Relaxed surfaces of Mo3Mg2O8 (P63mc)

Miller indices refer to the conventional cell with roughly a = 5.7 Å, c = 9.9 Å. A slab's termination, or an adsorbate's site, needn't be the most stable one. Unless it was free, the lattice is the bulk crystal's, which may come from another functional.

A (11-20) slab (12 Mg, 18 Mo and 48 O atoms), relaxed in r2SCAN+rVV10:
78
Lattice="9.8797 0 0 0 9.9464 0 0 0 23.2075" pbc="T T F"
O 1.514 4.345 7.18
O 6.454 5.602 7.18
O 4.237 3.183 7.636
O 9.177 6.764 7.636
Mo 5.514 4.553 8.36
Mo 0.574 5.393 8.36
O 6.593 2.95 8.533
O 1.653 6.996 8.533
Mg 5.066 1.67 8.746
Mo 2.58 3.684 8.711
O 8.716 4.59 8.674
O 3.776 5.356 8.674
Mo 7.52 6.263 8.711
Mg 0.126 8.276 8.746
O 3.781 0.226 8.848
O 1.599 1.964 8.793
O 6.539 7.983 8.793
O 8.721 9.721 8.848
Mg 9.698 1.361 9.195
Mg 4.758 8.586 9.195
Mo 7.343 4.07 9.98
Mo 2.403 5.876 9.98
O 6.273 0.617 10.103
O 3.74 2.608 10.054
O 1.093 4.306 10.077
O 6.033 5.64 10.077
O 8.68 7.339 10.054
O 1.333 9.329 10.103
Mo 2.616 0.833 10.287
O 8.575 2.423 10.318
O 3.635 7.523 10.318
Mo 7.556 9.113 10.287
O 3.971 0.051 11.604
Mo 7.423 1.289 11.604
O 1.466 1.838 11.604
O 6.322 3.208 11.604
Mg 0.095 3.314 11.604
Mg 4.381 3.474 11.604
O 8.436 4.763 11.604
O 3.496 5.184 11.604
Mg 9.321 6.473 11.604
Mg 5.035 6.632 11.604
O 1.382 6.739 11.604
O 6.406 8.108 11.604
Mo 2.483 8.658 11.604
O 8.91 9.895 11.604
Mo 2.616 0.833 12.92
O 8.575 2.423 12.89
O 3.635 7.523 12.89
Mo 7.556 9.113 12.92
O 6.273 0.617 13.104
O 1.093 4.306 13.13
O 6.033 5.64 13.13
O 1.333 9.329 13.104
O 3.74 2.608 13.153
Mo 7.343 4.07 13.228
Mo 2.403 5.876 13.228
O 8.68 7.339 13.153
Mg 9.698 1.361 14.013
Mg 4.758 8.586 14.013
O 3.781 0.226 14.36
O 1.599 1.964 14.414
O 6.539 7.983 14.414
O 8.721 9.721 14.36
Mg 5.066 1.67 14.461
Mo 2.58 3.684 14.496
O 8.716 4.59 14.534
O 3.776 5.356 14.534
Mo 7.52 6.263 14.496
Mg 0.126 8.276 14.461
O 6.593 2.95 14.675
O 1.653 6.996 14.675
Mo 5.514 4.553 14.847
Mo 0.574 5.393 14.847
O 4.237 3.183 15.571
O 9.177 6.764 15.571
O 1.514 4.345 16.027
O 6.454 5.602 16.027

A (11-20) slab with CO added as an adsorbate (1 C, 12 Mg, 18 Mo and 49 O atoms), relaxed in r2SCAN+rVV10 with the first 46 atoms held:
80
Lattice="9.8797 0 0 0 9.9464 0 0 0 23.2075" pbc="T T F"
O 1.514 4.345 5.93
O 6.454 5.602 5.93
O 4.237 3.183 6.386
O 9.177 6.764 6.386
Mo 5.514 4.553 7.11
Mo 0.574 5.393 7.11
O 6.593 2.95 7.283
O 1.653 6.996 7.283
O 8.716 4.59 7.424
O 3.776 5.356 7.424
Mg 5.066 1.67 7.496
O 1.599 1.964 7.543
Mo 2.58 3.684 7.461
Mo 7.52 6.263 7.461
O 6.539 7.983 7.543
Mg 0.126 8.276 7.496
O 3.781 0.226 7.598
O 8.721 9.721 7.598
Mg 9.698 1.361 7.945
Mg 4.758 8.586 7.945
Mo 7.343 4.07 8.73
Mo 2.403 5.876 8.73
O 3.74 2.608 8.804
O 1.093 4.306 8.827
O 6.033 5.64 8.827
O 8.68 7.339 8.804
O 6.273 0.617 8.853
O 1.333 9.329 8.853
Mo 2.616 0.833 9.037
Mo 7.556 9.113 9.037
O 8.575 2.423 9.068
O 3.635 7.523 9.068
O 3.971 0.051 10.354
Mo 7.423 1.289 10.354
O 1.466 1.838 10.354
O 6.322 3.208 10.354
Mg 0.095 3.314 10.354
Mg 4.381 3.474 10.354
O 8.436 4.763 10.354
O 3.496 5.184 10.354
Mg 9.321 6.473 10.354
Mg 5.035 6.632 10.354
O 1.382 6.739 10.354
O 6.406 8.108 10.354
Mo 2.483 8.658 10.354
O 8.91 9.895 10.354
O 3.652 7.538 11.631
Mo 2.575 0.834 11.67
O 8.556 2.429 11.651
Mo 7.599 9.12 11.677
O 1.338 9.294 11.833
O 6.256 0.579 11.866
O 3.719 2.632 11.91
O 1.088 4.336 11.869
O 6.021 5.647 11.881
O 8.7 7.356 11.9
Mo 7.334 4.08 11.976
Mo 2.411 5.897 11.975
Mg 4.877 8.789 12.438
O 3.761 0.253 13.091
Mg 9.535 1.576 13.082
O 6.545 7.996 13.136
O 8.743 9.77 13.102
Mg 5.032 1.697 13.222
O 1.557 1.985 13.158
Mo 2.56 3.696 13.239
Mo 7.501 6.29 13.246
Mg 0.147 8.317 13.205
O 8.711 4.603 13.28
O 3.767 5.357 13.283
O 6.589 2.954 13.432
O 1.649 7.015 13.418
Mo 5.503 4.567 13.601
Mo 0.567 5.423 13.581
O 4.228 3.201 14.333
O 9.166 6.795 14.313
O 1.482 4.364 14.775
O 6.456 5.606 14.78
C 8.848 2.468 15.126
O 8.503 2.892 16.105

A (11-20) slab (12 Mg, 18 Mo and 48 O atoms), relaxed in r2SCAN+rVV10 with the first 46 atoms held:
78
Lattice="9.8797 0 0 0 9.9464 0 0 0 23.2075" pbc="T T F"
O 1.514 4.345 5.93
O 6.454 5.602 5.93
O 4.237 3.183 6.386
O 9.177 6.764 6.386
Mo 5.514 4.553 7.11
Mo 0.574 5.393 7.11
O 6.593 2.95 7.283
O 1.653 6.996 7.283
O 8.716 4.59 7.424
O 3.776 5.356 7.424
Mg 5.066 1.67 7.496
O 1.599 1.964 7.543
Mo 2.58 3.684 7.461
Mo 7.52 6.263 7.461
O 6.539 7.983 7.543
Mg 0.126 8.276 7.496
O 3.781 0.226 7.598
O 8.721 9.721 7.598
Mg 9.698 1.361 7.945
Mg 4.758 8.586 7.945
Mo 7.343 4.07 8.73
Mo 2.403 5.876 8.73
O 3.74 2.608 8.804
O 1.093 4.306 8.827
O 6.033 5.64 8.827
O 8.68 7.339 8.804
O 6.273 0.617 8.853
O 1.333 9.329 8.853
Mo 2.616 0.833 9.037
Mo 7.556 9.113 9.037
O 8.575 2.423 9.068
O 3.635 7.523 9.068
O 3.971 0.051 10.354
Mo 7.423 1.289 10.354
O 1.466 1.838 10.354
O 6.322 3.208 10.354
Mg 0.095 3.314 10.354
Mg 4.381 3.474 10.354
O 8.436 4.763 10.354
O 3.496 5.184 10.354
Mg 9.321 6.473 10.354
Mg 5.035 6.632 10.354
O 1.382 6.739 10.354
O 6.406 8.108 10.354
Mo 2.483 8.658 10.354
O 8.91 9.895 10.354
O 8.585 2.41 11.633
O 3.626 7.52 11.643
Mo 2.647 0.836 11.673
Mo 7.54 9.11 11.673
O 6.274 0.629 11.845
O 3.757 2.595 11.9
O 1.087 4.302 11.878
O 6.035 5.625 11.876
O 8.672 7.324 11.909
O 1.32 9.364 11.864
Mo 7.348 4.057 11.978
Mo 2.398 5.868 11.977
Mg 9.798 1.206 12.515
Mg 4.711 8.51 12.861
O 3.794 0.204 13.112
O 1.609 1.954 13.14
O 8.711 9.7 13.097
Mg 5.08 1.653 13.215
Mo 2.569 3.669 13.248
Mo 7.517 6.248 13.246
O 6.525 7.973 13.167
Mg 0.106 8.255 13.231
O 8.714 4.586 13.285
O 3.775 5.347 13.274
O 6.593 2.94 13.425
O 1.646 6.991 13.419
Mo 5.511 4.537 13.59
Mo 0.571 5.379 13.601
O 4.232 3.167 14.317
O 9.172 6.747 14.332
O 1.521 4.34 14.781
O 6.443 5.59 14.774

A (11-20) slab (12 Mg, 18 Mo and 48 O atoms), relaxed in HSE06+D4 with the first 46 atoms held:
78
Lattice="9.8797 0 0 0 9.9464 0 0 0 23.2075" pbc="T T F"
O 1.514 4.345 5.93
O 6.454 5.602 5.93
O 4.237 3.183 6.386
O 9.177 6.764 6.386
Mo 5.514 4.553 7.11
Mo 0.574 5.393 7.11
O 6.593 2.95 7.283
O 1.653 6.996 7.283
O 8.716 4.59 7.424
O 3.776 5.356 7.424
Mg 5.066 1.67 7.496
O 1.599 1.964 7.543
Mo 2.58 3.684 7.461
Mo 7.52 6.263 7.461
O 6.539 7.983 7.543
Mg 0.126 8.276 7.496
O 3.781 0.226 7.598
O 8.721 9.721 7.598
Mg 9.698 1.361 7.945
Mg 4.758 8.586 7.945
Mo 7.343 4.07 8.73
Mo 2.403 5.876 8.73
O 3.74 2.608 8.804
O 1.093 4.306 8.827
O 6.033 5.64 8.827
O 8.68 7.339 8.804
O 6.273 0.617 8.853
O 1.333 9.329 8.853
Mo 2.616 0.833 9.037
Mo 7.556 9.113 9.037
O 8.575 2.423 9.068
O 3.635 7.523 9.068
O 3.971 0.051 10.354
Mo 7.423 1.289 10.354
O 1.466 1.838 10.354
O 6.322 3.208 10.354
Mg 0.095 3.314 10.354
Mg 4.381 3.474 10.354
O 8.436 4.763 10.354
O 3.496 5.184 10.354
Mg 9.321 6.473 10.354
Mg 5.035 6.632 10.354
O 1.382 6.739 10.354
O 6.406 8.108 10.354
Mo 2.483 8.658 10.354
O 8.91 9.895 10.354
Mo 2.619 0.844 11.637
O 8.566 2.421 11.624
O 3.627 7.525 11.624
Mo 7.558 9.103 11.637
O 6.3 0.615 11.832
O 1.36 9.331 11.832
O 3.727 2.605 11.876
O 1.096 4.328 11.854
O 6.036 5.618 11.854
O 8.667 7.342 11.876
Mo 7.341 4.069 11.953
Mo 2.401 5.878 11.953
Mg 9.712 1.335 12.7
Mg 4.772 8.612 12.7
O 3.786 0.235 13.065
O 1.596 1.977 13.114
O 6.536 7.969 13.114
O 8.726 9.712 13.065
Mg 5.051 1.683 13.182
Mo 2.567 3.694 13.203
O 8.711 4.622 13.219
O 3.771 5.324 13.219
Mo 7.507 6.252 13.203
Mg 0.111 8.264 13.182
O 6.586 2.966 13.372
O 1.646 6.981 13.372
Mo 5.521 4.559 13.559
Mo 0.581 5.388 13.559
O 4.245 3.199 14.27
O 9.185 6.747 14.27
O 1.514 4.358 14.732
O 6.454 5.589 14.732

A (11-20) slab with CO added as an adsorbate (1 C, 12 Mg, 18 Mo and 49 O atoms), relaxed in HSE06+D4 with the first 46 atoms held:
80
Lattice="9.8797 0 0 0 9.9464 0 0 0 23.2075" pbc="T T F"
O 1.514 4.345 5.93
O 6.454 5.602 5.93
O 4.237 3.183 6.386
O 9.177 6.764 6.386
Mo 5.514 4.553 7.11
Mo 0.574 5.393 7.11
O 6.593 2.95 7.283
O 1.653 6.996 7.283
O 8.716 4.59 7.424
O 3.776 5.356 7.424
Mg 5.066 1.67 7.496
O 1.599 1.964 7.543
Mo 2.58 3.684 7.461
Mo 7.52 6.263 7.461
O 6.539 7.983 7.543
Mg 0.126 8.276 7.496
O 3.781 0.226 7.598
O 8.721 9.721 7.598
Mg 9.698 1.361 7.945
Mg 4.758 8.586 7.945
Mo 7.343 4.07 8.73
Mo 2.403 5.876 8.73
O 3.74 2.608 8.804
O 1.093 4.306 8.827
O 6.033 5.64 8.827
O 8.68 7.339 8.804
O 6.273 0.617 8.853
O 1.333 9.329 8.853
Mo 2.616 0.833 9.037
Mo 7.556 9.113 9.037
O 8.575 2.423 9.068
O 3.635 7.523 9.068
O 3.971 0.051 10.354
Mo 7.423 1.289 10.354
O 1.466 1.838 10.354
O 6.322 3.208 10.354
Mg 0.095 3.314 10.354
Mg 4.381 3.474 10.354
O 8.436 4.763 10.354
O 3.496 5.184 10.354
Mg 9.321 6.473 10.354
Mg 5.035 6.632 10.354
O 1.382 6.739 10.354
O 6.406 8.108 10.354
Mo 2.483 8.658 10.354
O 8.91 9.895 10.354
Mo 2.584 0.843 11.635
O 8.551 2.429 11.634
O 3.642 7.535 11.617
Mo 7.587 9.109 11.64
O 6.288 0.591 11.839
O 1.091 4.353 11.845
O 1.367 9.298 11.817
O 3.708 2.625 11.882
O 6.028 5.626 11.854
Mo 2.408 5.894 11.95
O 8.68 7.353 11.874
Mo 7.335 4.078 11.95
Mg 4.849 8.741 12.501
Mg 9.562 1.528 13.009
O 3.769 0.257 13.056
O 1.564 1.998 13.114
O 6.544 7.978 13.102
O 8.741 9.748 13.059
Mg 5.018 1.707 13.184
Mo 2.551 3.705 13.2
O 8.708 4.63 13.22
O 3.767 5.326 13.218
Mo 7.495 6.273 13.204
Mg 0.128 8.297 13.164
O 6.582 2.971 13.376
O 1.646 6.996 13.365
Mo 0.578 5.413 13.547
Mo 5.516 4.571 13.563
O 4.239 3.217 14.283
O 9.18 6.772 14.264
O 1.489 4.376 14.734
O 6.458 5.591 14.738
C 8.88 2.367 15.11
O 8.539 2.746 16.103
